Relaxed surfaces of HfZr3O (R-3)

Miller indices refer to the conventional cell with roughly a = 11.2 Å, c = 15.5 Å. A slab's termination, or an adsorbate's site, needn't be the most stable one. Unless it was free, the lattice is the bulk crystal's, which may come from another functional.

A (22-43) slab (24 Hf, 24 O and 72 Zr atoms), relaxed in r2SCAN with the first 57 atoms held:
120
Lattice="12.201 0 0 -5.2041 18.8119 0 0 0 24.8912" pbc="T T F"
Hf 0.691 1.902 11.003
Zr 6.752 1.876 11.004
Hf -0.188 5.01 11.036
Zr -1.052 8.119 10.972
Hf 5.069 8.13 11.002
Zr -1.946 11.315 10.989
Zr 4.191 11.321 10.979
Zr -2.808 14.399 10.996
Zr 3.279 14.397 11.031
Zr 2.468 17.509 11
Zr -3.674 17.553 10.985
Zr 5.893 5.019 11.053
O 3.947 6.155 11.209
O 10.047 6.155 11.209
O 1.345 15.561 11.209
Zr 3.702 0.988 11.439
Zr 9.839 0.994 11.429
Hf 2.825 4.179 11.417
Zr 8.946 4.191 11.446
Zr 2 7.29 11.366
Hf 8.081 7.299 11.382
Zr 1.141 10.434 11.414
Hf 7.203 10.407 11.415
Zr 0.221 13.612 11.419
Zr 6.364 13.569 11.433
Zr -0.589 16.725 11.388
Zr 5.498 16.722 11.422
O 6.997 3.623 12.446
O -1.706 13.029 12.446
O 4.395 13.029 12.446
Zr 5.048 3.056 13.445
Hf 11.169 3.067 13.475
Zr 4.155 6.252 13.462
Zr 10.292 6.259 13.452
Zr 3.292 9.336 13.469
Zr 9.379 9.334 13.503
Zr 8.568 12.446 13.472
Zr 2.426 12.49 13.458
Zr 7.649 15.625 13.477
Hf 1.587 15.651 13.476
Hf 0.708 18.759 13.509
Zr 6.789 18.768 13.526
O 3.947 1.092 13.682
O 10.047 1.092 13.682
O 7.445 10.498 13.682
Zr 8.101 2.227 13.838
Hf 1.981 2.236 13.855
Hf 1.102 5.344 13.888
Zr 7.242 5.371 13.887
Zr 0.263 8.506 13.906
Zr 6.322 8.55 13.892
Zr -0.603 11.659 13.895
Zr 5.511 11.662 13.861
Zr -1.465 14.743 13.902
Zr 4.599 14.737 13.912
Zr -2.359 17.94 13.919
Hf 3.721 17.928 13.889
O 9.543 4.319 7.761
O 6.895 13.728 7.829
Zr 7.688 3.828 8.49
Zr 5.068 13.075 8.462
Zr 8.494 0.676 8.637
O 0.47 1.789 8.597
Zr 0.715 6.921 8.619
O -2.17 11.175 8.576
O 3.934 11.156 8.589
Zr -1.875 16.293 8.647
Zr 2.361 0.605 8.655
Zr 1.568 3.775 8.682
Hf 6.794 6.985 8.725
Zr -0.244 10.026 8.652
Hf 5.91 10.027 8.707
Hf -1.034 13.146 8.684
Zr 4.12 16.34 8.654
Zr 10.72 2.978 8.843
Zr 8.098 12.346 8.85
Zr 7.199 15.481 8.901
Zr 9.799 6.03 8.955
Zr 3.693 6.096 8.982
Zr 2.795 9.301 9.009
Hf 8.907 9.272 9.013
Hf 1.076 15.411 9.01
Zr 0.212 18.623 8.993
Zr 6.294 18.727 9.009
Zr 4.505 2.925 9.079
Hf 1.945 12.324 9.078
O 0.891 8.69 9.999
O -1.707 18.082 9.989
O 4.39 18.108 9.983
O -1.712 7.97 14.908
O 4.406 7.952 14.909
O -4.303 17.366 14.895
Hf 6.844 13.749 15.842
Zr 0.757 13.783 15.827
Hf -0.119 16.779 15.847
Zr 4.226 1.148 15.905
Zr 10.286 1.226 15.939
Zr 3.33 4.331 15.858
Zr 2.494 7.344 15.874
Zr 8.542 7.484 15.895
Zr 1.652 10.584 15.86
Hf 7.729 10.627 15.884
Zr 6.003 16.742 15.889
Zr 9.455 4.284 15.967
Hf 7.176 0.237 16.186
Zr 1.136 0.353 16.211
Zr 6.332 3.395 16.236
Zr -0.572 6.616 16.202
Hf -2.332 12.895 16.203
Zr -3.173 16.016 16.248
Hf 2.885 16.019 16.199
O 1.343 5.449 16.287
Zr 5.468 6.561 16.283
Zr -1.52 9.749 16.273
Zr 4.64 9.694 16.296
Zr 3.802 12.885 16.27
O -1.249 14.852 16.311
O 4.841 14.9 16.301
Zr 0.172 3.536 16.382
O 10.551 2.904 17.128

A (22-43) slab (24 Hf, 24 O and 72 Zr atoms), relaxed in r2SCAN with the first 62 atoms held:
120
Lattice="12.201 0 0 -5.2041 18.8119 0 0 0 24.8912" pbc="T T F"
O 9.543 4.319 6.511
O 6.895 13.728 6.579
Zr 7.688 3.828 7.24
Zr 5.068 13.075 7.212
O 0.47 1.789 7.347
O -2.17 11.175 7.326
O 3.934 11.156 7.339
Zr 2.361 0.605 7.405
Zr 8.494 0.676 7.386
Zr 1.568 3.775 7.432
Zr 0.715 6.921 7.369
Zr -0.244 10.026 7.402
Hf -1.034 13.146 7.434
Zr -1.875 16.293 7.397
Zr 4.12 16.34 7.404
Hf 6.794 6.985 7.475
Hf 5.91 10.027 7.457
Zr 10.72 2.978 7.593
Zr 8.098 12.346 7.6
Zr 9.799 6.03 7.705
Zr 3.693 6.096 7.732
Zr 7.199 15.481 7.651
Zr 0.212 18.623 7.743
Zr 4.505 2.925 7.829
Zr 2.795 9.301 7.759
Hf 8.907 9.272 7.763
Hf 1.945 12.324 7.828
Hf 1.076 15.411 7.76
Zr 6.294 18.727 7.759
O 0.891 8.69 8.749
O -1.707 18.082 8.739
O 4.39 18.108 8.733
Zr -1.052 8.119 9.722
Zr -1.946 11.315 9.739
Zr 4.191 11.321 9.729
Zr -2.808 14.399 9.746
Zr 2.468 17.509 9.75
Zr -3.674 17.553 9.735
Hf 0.691 1.902 9.753
Zr 6.752 1.876 9.754
Hf -0.188 5.01 9.786
Zr 5.893 5.019 9.803
Hf 5.069 8.13 9.752
Zr 3.279 14.397 9.781
O 3.947 6.155 9.959
O 10.047 6.155 9.959
O 1.345 15.561 9.959
Zr 2 7.29 10.116
Hf 8.081 7.299 10.132
Zr -0.589 16.725 10.138
Zr 3.702 0.988 10.189
Zr 9.839 0.994 10.179
Hf 2.825 4.179 10.167
Zr 8.946 4.191 10.196
Zr 1.141 10.434 10.164
Hf 7.203 10.407 10.165
Zr 0.221 13.612 10.169
Zr 6.364 13.569 10.183
Zr 5.498 16.722 10.172
O 6.997 3.623 11.196
O -1.706 13.029 11.196
O 4.395 13.029 11.196
Zr 5.06 3.032 12.203
Zr 4.143 6.283 12.199
Zr 10.255 6.264 12.207
Zr 2.427 12.462 12.22
Zr 8.565 12.458 12.191
Hf 1.584 15.686 12.216
Hf 11.19 3.065 12.266
Zr 9.384 9.335 12.261
Zr 3.317 9.355 12.275
Zr 7.635 15.623 12.251
Zr 6.778 18.746 12.276
Hf 0.707 18.752 12.257
O 3.944 1.109 12.437
O 7.454 10.511 12.427
O 10.056 1.085 12.469
Hf 1.966 2.209 12.639
Zr 5.491 11.65 12.635
Zr 8.104 2.224 12.662
Zr 7.187 5.319 12.719
Hf 1.083 5.352 12.655
Zr 0.289 8.532 12.686
Zr 6.355 8.535 12.675
Zr -0.662 11.666 12.718
Zr -1.474 14.741 12.666
Zr 4.584 14.744 12.67
Zr -2.35 17.942 12.663
Hf 3.733 17.937 12.654
O 4.418 7.949 13.682
O -1.708 7.97 13.664
O -4.304 17.364 13.653
Zr 3.341 4.338 14.589
Zr 2.497 7.34 14.642
Zr 1.66 10.588 14.64
Hf 7.746 10.638 14.63
Hf 6.839 13.748 14.596
Zr 0.757 13.796 14.571
Hf -0.126 16.787 14.6
Zr 4.226 1.132 14.664
Zr 10.303 1.223 14.719
Zr 9.474 4.281 14.749
Zr 8.543 7.495 14.663
Zr 5.999 16.737 14.658
Hf 7.176 0.221 14.951
Zr 1.134 0.345 14.968
Zr 6.328 3.363 15.017
O 1.35 5.443 15.043
Zr -0.574 6.606 14.955
Zr -1.515 9.729 15.049
Hf -2.349 12.908 14.962
Zr 3.799 12.883 15.028
Zr -3.173 16.026 15.007
Hf 2.879 16.018 14.953
Zr 5.459 6.556 15.053
Zr 4.663 9.686 15.076
O -1.252 14.859 15.07
O 4.832 14.897 15.063
Zr 0.187 3.529 15.173
O 10.563 2.901 15.913

A (22-43) slab (24 Hf, 24 O and 72 Zr atoms), relaxed in r2SCAN with the first 61 atoms held:
120
Lattice="12.201 0 0 -5.2041 18.8119 0 0 0 24.8912" pbc="T T F"
O 10.551 2.904 6.513
Zr 0.172 3.536 7.259
Zr 4.64 9.694 7.345
O -1.249 14.852 7.33
O 4.841 14.9 7.34
Zr 1.136 0.353 7.43
Zr 6.332 3.395 7.406
O 1.343 5.449 7.354
Zr -0.572 6.616 7.439
Zr 5.468 6.561 7.358
Zr -1.52 9.749 7.368
Hf -2.332 12.895 7.438
Zr 3.802 12.885 7.371
Zr -3.173 16.016 7.393
Hf 2.885 16.019 7.442
Hf 7.176 0.237 7.455
Zr 4.226 1.148 7.736
Zr 10.286 1.226 7.702
Zr 9.455 4.284 7.674
Zr 8.542 7.484 7.746
Zr 3.33 4.331 7.783
Zr 2.494 7.344 7.767
Zr 1.652 10.584 7.781
Hf 7.729 10.627 7.757
Hf 6.844 13.749 7.8
Zr 0.757 13.783 7.815
Zr 6.003 16.742 7.752
Hf -0.119 16.779 7.794
O -1.712 7.97 8.733
O 4.406 7.952 8.733
O -4.303 17.366 8.746
Zr 0.263 8.506 9.735
Zr 6.322 8.55 9.75
Zr -0.603 11.659 9.746
Zr -1.465 14.743 9.739
Zr 4.599 14.737 9.729
Zr -2.359 17.94 9.722
Hf 1.981 2.236 9.786
Zr 8.101 2.227 9.803
Hf 1.102 5.344 9.753
Zr 7.242 5.371 9.754
Zr 5.511 11.662 9.781
Hf 3.721 17.928 9.752
O 3.947 1.092 9.959
O 10.047 1.092 9.959
O 7.445 10.498 9.959
Zr 9.379 9.334 10.138
Hf 0.708 18.759 10.132
Zr 6.789 18.768 10.116
Zr 5.048 3.056 10.196
Hf 11.169 3.067 10.167
Zr 4.155 6.252 10.179
Zr 10.292 6.259 10.189
Zr 3.292 9.336 10.172
Zr 8.568 12.446 10.169
Zr 2.426 12.49 10.183
Zr 7.649 15.625 10.164
Hf 1.587 15.651 10.165
O 6.997 3.623 11.196
O -1.706 13.029 11.196
O 4.395 13.029 11.196
Zr 3.703 0.959 12.206
Zr 9.863 0.99 12.211
Hf 2.833 4.182 12.204
Zr 8.919 4.199 12.233
Hf 8.102 7.32 12.241
Zr 1.136 10.405 12.236
Hf 7.224 10.434 12.219
Zr 0.224 13.61 12.186
Zr 6.369 13.593 12.194
Zr 2.007 7.285 12.287
Zr -0.601 16.717 12.251
Zr 5.495 16.716 12.257
O 3.944 6.14 12.436
O 1.333 15.556 12.422
O 10.049 6.147 12.455
Hf 0.72 1.896 12.648
Zr 5.897 5.046 12.616
Zr 4.187 11.297 12.649
Zr 3.293 14.415 12.649
Zr 6.763 1.877 12.688
Hf -0.185 4.991 12.681
Zr -1.039 8.091 12.661
Hf 5.058 8.13 12.653
Zr -1.912 11.299 12.672
Zr -3.7 17.507 12.681
Zr 2.432 17.522 12.657
Zr -2.793 14.34 12.77
O 0.896 8.67 13.656
O -1.72 18.058 13.661
O 4.379 18.113 13.666
Hf 1.935 12.31 14.542
Zr 4.494 2.911 14.563
Zr 2.8 9.29 14.642
Hf 8.912 9.26 14.625
Hf 1.058 15.396 14.622
Zr 6.291 18.725 14.646
Zr 9.795 6.03 14.705
Zr 3.696 6.087 14.665
Zr 0.206 18.599 14.658
Zr 10.723 2.973 14.811
Zr 8.101 12.322 14.82
Zr 7.184 15.47 14.772
Hf 6.806 6.983 14.909
Hf 5.916 10.019 14.927
Zr 2.359 0.581 14.996
Zr 8.495 0.681 15.011
Zr 1.585 3.755 14.966
Zr 0.72 6.909 15.04
Zr -0.241 9.993 15.003
Hf -1.017 13.114 14.974
Zr -1.883 16.285 15.022
Zr 4.098 16.356 15.005
O 0.476 1.777 15.058
O -2.16 11.146 15.085
O 3.933 11.144 15.054
Zr 7.691 3.834 15.186
Zr 5.055 13.051 15.178
O 6.878 13.705 15.818
O 9.552 4.318 15.901

A (22-43) slab with F added as an adsorbate (1 F, 24 Hf, 24 O and 72 Zr atoms), relaxed in r2SCAN with the first 62 atoms held:
121
Lattice="12.201 0 0 -5.2041 18.8119 0 0 0 24.8912" pbc="T T F"
O 9.543 4.319 6.511
O 6.895 13.728 6.579
Zr 7.688 3.828 7.24
Zr 5.068 13.075 7.212
O 0.47 1.789 7.347
O -2.17 11.175 7.326
O 3.934 11.156 7.339
Zr 2.361 0.605 7.405
Zr 8.494 0.676 7.386
Zr 1.568 3.775 7.432
Zr 0.715 6.921 7.369
Zr -0.244 10.026 7.402
Hf -1.034 13.146 7.434
Zr -1.875 16.293 7.397
Zr 4.12 16.34 7.404
Hf 6.794 6.985 7.475
Hf 5.91 10.027 7.457
Zr 10.72 2.978 7.593
Zr 8.098 12.346 7.6
Zr 9.799 6.03 7.705
Zr 3.693 6.096 7.732
Zr 7.199 15.481 7.651
Zr 0.212 18.623 7.743
Zr 4.505 2.925 7.829
Zr 2.795 9.301 7.759
Hf 8.907 9.272 7.763
Hf 1.945 12.324 7.828
Hf 1.076 15.411 7.76
Zr 6.294 18.727 7.759
O 0.891 8.69 8.749
O -1.707 18.082 8.739
O 4.39 18.108 8.733
Zr -1.052 8.119 9.722
Zr -1.946 11.315 9.739
Zr 4.191 11.321 9.729
Zr -2.808 14.399 9.746
Zr 2.468 17.509 9.75
Zr -3.674 17.553 9.735
Hf 0.691 1.902 9.753
Zr 6.752 1.876 9.754
Hf -0.188 5.01 9.786
Zr 5.893 5.019 9.803
Hf 5.069 8.13 9.752
Zr 3.279 14.397 9.781
O 3.947 6.155 9.959
O 10.047 6.155 9.959
O 1.345 15.561 9.959
Zr 2 7.29 10.116
Hf 8.081 7.299 10.132
Zr -0.589 16.725 10.138
Zr 3.702 0.988 10.189
Zr 9.839 0.994 10.179
Hf 2.825 4.179 10.167
Zr 8.946 4.191 10.196
Zr 1.141 10.434 10.164
Hf 7.203 10.407 10.165
Zr 0.221 13.612 10.169
Zr 6.364 13.569 10.183
Zr 5.498 16.722 10.172
O 6.997 3.623 11.196
O -1.706 13.029 11.196
O 4.395 13.029 11.196
Zr 5.059 3.034 12.203
Zr 4.146 6.283 12.198
Zr 10.253 6.262 12.208
Zr 8.565 12.454 12.189
Zr 7.636 15.63 12.243
Hf 1.584 15.693 12.216
Hf 11.187 3.065 12.266
Zr 9.385 9.335 12.257
Zr 3.312 9.35 12.287
Zr 2.425 12.457 12.257
Zr 6.777 18.748 12.274
Hf 0.705 18.756 12.254
O 3.943 1.11 12.435
O 7.454 10.51 12.421
O 10.055 1.089 12.468
Hf 1.965 2.21 12.639
Zr 8.104 2.227 12.662
Hf 1.083 5.341 12.654
Zr 7.194 5.317 12.716
Zr 0.294 8.518 12.675
Zr 6.367 8.529 12.661
Zr -0.663 11.669 12.718
Zr 5.491 11.65 12.653
Zr -1.476 14.74 12.665
Zr 4.585 14.758 12.659
Zr -2.351 17.946 12.661
Hf 3.73 17.943 12.65
O -4.302 17.367 13.649
O 4.443 7.945 13.688
O -1.702 7.975 13.658
Zr 3.339 4.33 14.591
Zr 2.499 7.33 14.634
Zr 1.617 10.554 14.633
Hf 7.75 10.631 14.624
Hf 6.856 13.748 14.574
Zr 0.751 13.831 14.562
Zr 5.999 16.742 14.649
Hf -0.133 16.798 14.591
Zr 4.224 1.135 14.663
Zr 10.302 1.224 14.719
Zr 8.546 7.5 14.663
Zr 9.47 4.284 14.751
Hf 7.171 0.23 14.947
Zr 1.133 0.347 14.966
Zr 6.33 3.363 15.013
O 1.355 5.442 15.041
Zr -0.566 6.617 14.952
Hf -2.339 12.905 14.963
O 4.817 14.912 15.036
Zr -3.171 16.027 15.003
Hf 2.869 16.029 14.951
Zr 5.472 6.541 15.057
Zr -1.502 9.728 15.052
Zr 4.685 9.658 15.064
Zr 3.85 12.933 15.071
O -1.252 14.863 15.069
Zr 0.185 3.531 15.17
O 10.561 2.902 15.914
F 3.423 11.089 16.116

A (22-43) slab with F added as an adsorbate (1 F, 24 Hf, 24 O and 72 Zr atoms), relaxed in r2SCAN with the first 61 atoms held:
121
Lattice="12.201 0 0 -5.2041 18.8119 0 0 0 24.8912" pbc="T T F"
O 10.551 2.904 6.513
Zr 0.172 3.536 7.259
Zr 4.64 9.694 7.345
O -1.249 14.852 7.33
O 4.841 14.9 7.34
Zr 1.136 0.353 7.43
Zr 6.332 3.395 7.406
O 1.343 5.449 7.354
Zr -0.572 6.616 7.439
Zr 5.468 6.561 7.358
Zr -1.52 9.749 7.368
Hf -2.332 12.895 7.438
Zr 3.802 12.885 7.371
Zr -3.173 16.016 7.393
Hf 2.885 16.019 7.442
Hf 7.176 0.237 7.455
Zr 4.226 1.148 7.736
Zr 10.286 1.226 7.702
Zr 9.455 4.284 7.674
Zr 8.542 7.484 7.746
Zr 3.33 4.331 7.783
Zr 2.494 7.344 7.767
Zr 1.652 10.584 7.781
Hf 7.729 10.627 7.757
Hf 6.844 13.749 7.8
Zr 0.757 13.783 7.815
Zr 6.003 16.742 7.752
Hf -0.119 16.779 7.794
O -1.712 7.97 8.733
O 4.406 7.952 8.733
O -4.303 17.366 8.746
Zr 0.263 8.506 9.735
Zr 6.322 8.55 9.75
Zr -0.603 11.659 9.746
Zr -1.465 14.743 9.739
Zr 4.599 14.737 9.729
Zr -2.359 17.94 9.722
Hf 1.981 2.236 9.786
Zr 8.101 2.227 9.803
Hf 1.102 5.344 9.753
Zr 7.242 5.371 9.754
Zr 5.511 11.662 9.781
Hf 3.721 17.928 9.752
O 3.947 1.092 9.959
O 10.047 1.092 9.959
O 7.445 10.498 9.959
Zr 9.379 9.334 10.138
Hf 0.708 18.759 10.132
Zr 6.789 18.768 10.116
Zr 5.048 3.056 10.196
Hf 11.169 3.067 10.167
Zr 4.155 6.252 10.179
Zr 10.292 6.259 10.189
Zr 3.292 9.336 10.172
Zr 8.568 12.446 10.169
Zr 2.426 12.49 10.183
Zr 7.649 15.625 10.164
Hf 1.587 15.651 10.165
O 6.997 3.623 11.196
O -1.706 13.029 11.196
O 4.395 13.029 11.196
Zr 3.706 0.948 12.205
Zr 9.861 0.981 12.206
Hf 2.823 4.186 12.235
Zr 8.925 4.202 12.231
Hf 8.104 7.322 12.242
Zr 1.13 10.408 12.23
Hf 7.227 10.44 12.222
Zr 0.223 13.609 12.187
Zr 6.369 13.594 12.193
Zr -0.598 16.711 12.249
Zr 2.004 7.292 12.285
Zr 5.495 16.713 12.256
O 3.949 6.149 12.439
O 1.334 15.553 12.421
O 10.046 6.151 12.454
Hf 0.716 1.891 12.646
Zr 5.896 5.052 12.613
Hf 5.065 8.125 12.649
Zr 4.186 11.301 12.647
Zr 3.293 14.415 12.648
Zr 6.773 1.872 12.679
Hf -0.183 5.003 12.709
Zr -1.055 8.103 12.657
Zr -1.92 11.303 12.672
Zr -3.701 17.503 12.68
Zr 2.432 17.519 12.656
Zr -2.8 14.339 12.768
O 0.876 8.677 13.66
O -1.72 18.048 13.655
O 4.378 18.11 13.667
Zr 4.494 2.873 14.522
Hf 1.933 12.315 14.538
Zr 3.717 6.09 14.639
Zr 2.794 9.305 14.621
Hf 8.904 9.27 14.624
Hf 1.064 15.393 14.622
Zr 6.293 18.723 14.636
Zr 9.793 6.038 14.705
Zr 0.205 18.601 14.652
Zr 10.695 2.972 14.795
Zr 8.093 12.324 14.82
Zr 7.18 15.47 14.773
Hf 6.798 6.976 14.903
Hf 5.91 10.011 14.929
Zr 2.37 0.574 15.002
Zr 8.487 0.688 14.999
O 0.482 1.775 15.032
Zr 1.522 3.724 15.021
Zr 0.682 6.946 15.024
Zr -0.246 10.017 15.009
O 3.925 11.145 15.047
Hf -1.023 13.125 14.973
Zr -1.882 16.28 15.014
Zr 4.097 16.356 15.006
O -2.168 11.156 15.09
Zr 7.672 3.847 15.203
Zr 5.049 13.051 15.176
O 6.87 13.707 15.82
O 9.541 4.323 15.9
F 1.949 5.545 16.126

A (22-43) slab with F added as an adsorbate (1 F, 24 Hf, 24 O and 72 Zr atoms), relaxed in r2SCAN with the first 61 atoms held:
121
Lattice="12.201 0 0 -5.2041 18.8119 0 0 0 24.8912" pbc="T T F"
O 10.551 2.904 6.513
Zr 0.172 3.536 7.259
Zr 4.64 9.694 7.345
O -1.249 14.852 7.33
O 4.841 14.9 7.34
Zr 1.136 0.353 7.43
Zr 6.332 3.395 7.406
O 1.343 5.449 7.354
Zr -0.572 6.616 7.439
Zr 5.468 6.561 7.358
Zr -1.52 9.749 7.368
Hf -2.332 12.895 7.438
Zr 3.802 12.885 7.371
Zr -3.173 16.016 7.393
Hf 2.885 16.019 7.442
Hf 7.176 0.237 7.455
Zr 4.226 1.148 7.736
Zr 10.286 1.226 7.702
Zr 9.455 4.284 7.674
Zr 8.542 7.484 7.746
Zr 3.33 4.331 7.783
Zr 2.494 7.344 7.767
Zr 1.652 10.584 7.781
Hf 7.729 10.627 7.757
Hf 6.844 13.749 7.8
Zr 0.757 13.783 7.815
Zr 6.003 16.742 7.752
Hf -0.119 16.779 7.794
O -1.712 7.97 8.733
O 4.406 7.952 8.733
O -4.303 17.366 8.746
Zr 0.263 8.506 9.735
Zr 6.322 8.55 9.75
Zr -0.603 11.659 9.746
Zr -1.465 14.743 9.739
Zr 4.599 14.737 9.729
Zr -2.359 17.94 9.722
Hf 1.981 2.236 9.786
Zr 8.101 2.227 9.803
Hf 1.102 5.344 9.753
Zr 7.242 5.371 9.754
Zr 5.511 11.662 9.781
Hf 3.721 17.928 9.752
O 3.947 1.092 9.959
O 10.047 1.092 9.959
O 7.445 10.498 9.959
Zr 9.379 9.334 10.138
Hf 0.708 18.759 10.132
Zr 6.789 18.768 10.116
Zr 5.048 3.056 10.196
Hf 11.169 3.067 10.167
Zr 4.155 6.252 10.179
Zr 10.292 6.259 10.189
Zr 3.292 9.336 10.172
Zr 8.568 12.446 10.169
Zr 2.426 12.49 10.183
Zr 7.649 15.625 10.164
Hf 1.587 15.651 10.165
O 6.997 3.623 11.196
O -1.706 13.029 11.196
O 4.395 13.029 11.196
Zr 3.699 0.958 12.205
Zr 9.863 0.99 12.211
Hf 2.832 4.18 12.202
Zr 8.921 4.2 12.23
Hf 8.103 7.323 12.24
Zr 1.141 10.39 12.226
Hf 7.224 10.432 12.217
Zr 0.218 13.613 12.215
Zr 6.369 13.595 12.194
Zr -0.61 16.721 12.249
Zr 2.009 7.277 12.284
Zr 5.496 16.716 12.257
O 3.946 6.139 12.435
O 1.34 15.558 12.423
O 10.047 6.147 12.454
Hf 0.713 1.901 12.646
Zr 5.898 5.05 12.616
Zr 4.189 11.297 12.643
Zr 3.293 14.416 12.644
Zr 2.434 17.529 12.646
Zr 6.763 1.885 12.688
Hf -0.189 4.988 12.681
Zr -1.036 8.086 12.66
Hf 5.056 8.13 12.653
Zr -1.909 11.288 12.66
Zr -3.715 17.519 12.673
Zr -2.79 14.345 12.788
O 0.899 8.661 13.651
O -1.734 18.063 13.664
O 4.371 18.108 13.667
Hf 1.941 12.265 14.517
Zr 4.49 2.917 14.554
Zr 2.802 9.284 14.636
Hf 8.92 9.266 14.615
Hf 1.086 15.456 14.584
Zr 0.207 18.61 14.64
Zr 6.282 18.725 14.648
Zr 9.79 6.032 14.703
Zr 3.699 6.078 14.663
Zr 10.715 2.973 14.811
Zr 8.089 12.325 14.814
Zr 7.187 15.475 14.764
Hf 6.805 6.995 14.909
Hf 5.912 10.037 14.924
Zr 2.35 0.598 14.999
Zr 8.487 0.67 15.016
Zr 1.577 3.762 14.964
Zr 0.719 6.903 15.034
Zr -0.222 9.993 15.005
Hf -1.07 13.087 15.008
Zr -1.919 16.331 15.017
Zr 4.083 16.35 15.008
O 0.465 1.782 15.061
O -2.14 11.157 15.061
O 3.916 11.158 15.051
Zr 7.682 3.835 15.185
Zr 5.056 13.065 15.182
O 6.883 13.713 15.824
O 9.542 4.32 15.898
F -0.612 14.883 16.084

A (4-2-23) slab (24 Hf, 24 O and 72 Zr atoms), relaxed in r2SCAN with the first 62 atoms held:
120
Lattice="12.201 0 0 5.2041 18.8119 0 0 0 24.8912" pbc="T T F"
O 9.037 2.59 6.516
O 11.666 11.9 6.623
Hf 7.248 3.121 7.285
O 12.211 5.103 7.314
Zr 9.848 12.612 7.255
O 8.681 14.51 7.337
O 14.804 14.498 7.334
Zr 1.103 3.107 7.385
Hf 8.046 6.214 7.419
Zr 1.928 6.253 7.401
Zr 8.886 9.337 7.399
Zr 2.849 9.374 7.4
Zr 3.717 12.513 7.416
Zr 4.507 15.672 7.406
Zr 10.647 15.664 7.409
Hf 5.472 18.773 7.431
Zr 11.538 18.776 7.454
Zr 10.254 3.95 7.572
Zr 12.891 13.294 7.63
Zr 3.213 0.82 7.727
Zr 9.37 0.875 7.7
Zr 5.853 10.207 7.728
Hf 11.961 10.203 7.735
Zr 7.531 16.362 7.735
Zr 13.682 16.409 7.727
Hf 4.079 3.977 7.847
Hf 4.963 7.03 7.785
Zr 11.071 6.999 7.772
Zr 6.7 13.364 7.816
O 3.041 7.598 8.748
O 9.152 7.584 8.742
O 5.652 16.986 8.76
Hf 6.306 4.983 9.731
Zr 7.205 8.169 9.714
Hf 13.286 8.162 9.732
Zr 8.906 14.362 9.735
Zr 15.043 14.374 9.734
Zr 5.425 1.888 9.788
Zr 11.568 1.85 9.762
Zr 12.446 5 9.751
Zr 8.049 11.263 9.792
Hf 14.129 11.279 9.765
Zr 9.805 17.547 9.77
Zr 15.919 17.575 9.751
O 3.498 0.72 9.959
O 9.599 0.72 9.959
O 6.101 10.126 9.959
Zr 2.396 2.705 10.149
Zr 4.152 8.989 10.126
Zr 6.776 18.363 10.131
Zr 8.483 2.676 10.168
Zr 3.295 5.889 10.184
Zr 9.359 5.878 10.184
Hf 10.273 8.972 10.153
Zr 4.996 12.083 10.204
Hf 11.116 12.09 10.187
Hf 5.895 15.268 10.188
Zr 11.956 15.251 10.167
Zr 12.834 18.401 10.156
O 6.549 3.251 11.196
O 9.151 12.657 11.196
O 15.251 12.657 11.196
Zr 3.72 0.599 12.196
Zr 9.787 0.614 12.203
Zr 4.625 3.835 12.227
Zr 11.512 6.976 12.24
Zr 6.337 10.038 12.219
Hf 12.387 10.051 12.213
Hf 7.188 13.248 12.204
Zr 13.306 13.235 12.185
Zr 10.746 3.808 12.277
Zr 5.471 6.91 12.266
Hf 8.055 16.329 12.275
Zr 14.158 16.325 12.287
O 12.211 15.174 12.445
O 3.502 5.764 12.455
O 9.608 5.787 12.465
Zr 2.406 7.75 12.648
Zr 10.235 14.053 12.628
Zr 0.645 1.506 12.682
Hf 6.744 1.547 12.704
Zr 7.683 4.603 12.669
Zr 1.517 4.692 12.677
Zr 8.496 7.757 12.66
Zr 9.375 10.944 12.675
Zr 3.244 10.96 12.686
Hf 4.124 14.04 12.672
Hf 5.045 17.147 12.677
Zr 11.117 17.14 12.688
O 12.649 8.336 13.632
O 9.173 17.732 13.668
O 15.261 17.731 13.652
Zr 2.909 2.5 14.649
Zr 11.601 11.933 14.614
Zr 5.501 11.957 14.551
Hf 6.401 15.103 14.566
Zr 7.242 18.308 14.628
Hf 13.311 18.256 14.612
Hf 9.021 2.571 14.724
Zr 9.891 5.62 14.704
Zr 3.745 5.726 14.69
Zr 4.612 8.907 14.652
Zr 10.768 8.964 14.67
Zr 12.479 15.118 14.681
Hf 12.853 6.546 14.929
Hf 5.029 0.318 15.003
Zr 11.178 0.276 14.956
Hf 5.877 3.44 14.966
Zr 6.72 6.564 15.018
Zr 7.65 9.664 15.012
Zr 13.78 9.663 15.001
Zr 8.535 12.811 15.002
Zr 14.638 12.835 14.981
O 0.92 1.416 15.089
O 3.493 10.847 15.06
O 9.597 10.809 15.069
Zr 9.381 16.001 15.077
Zr 15.483 15.988 15.051
Zr 11.95 3.338 15.236
O 10.079 3.916 15.9
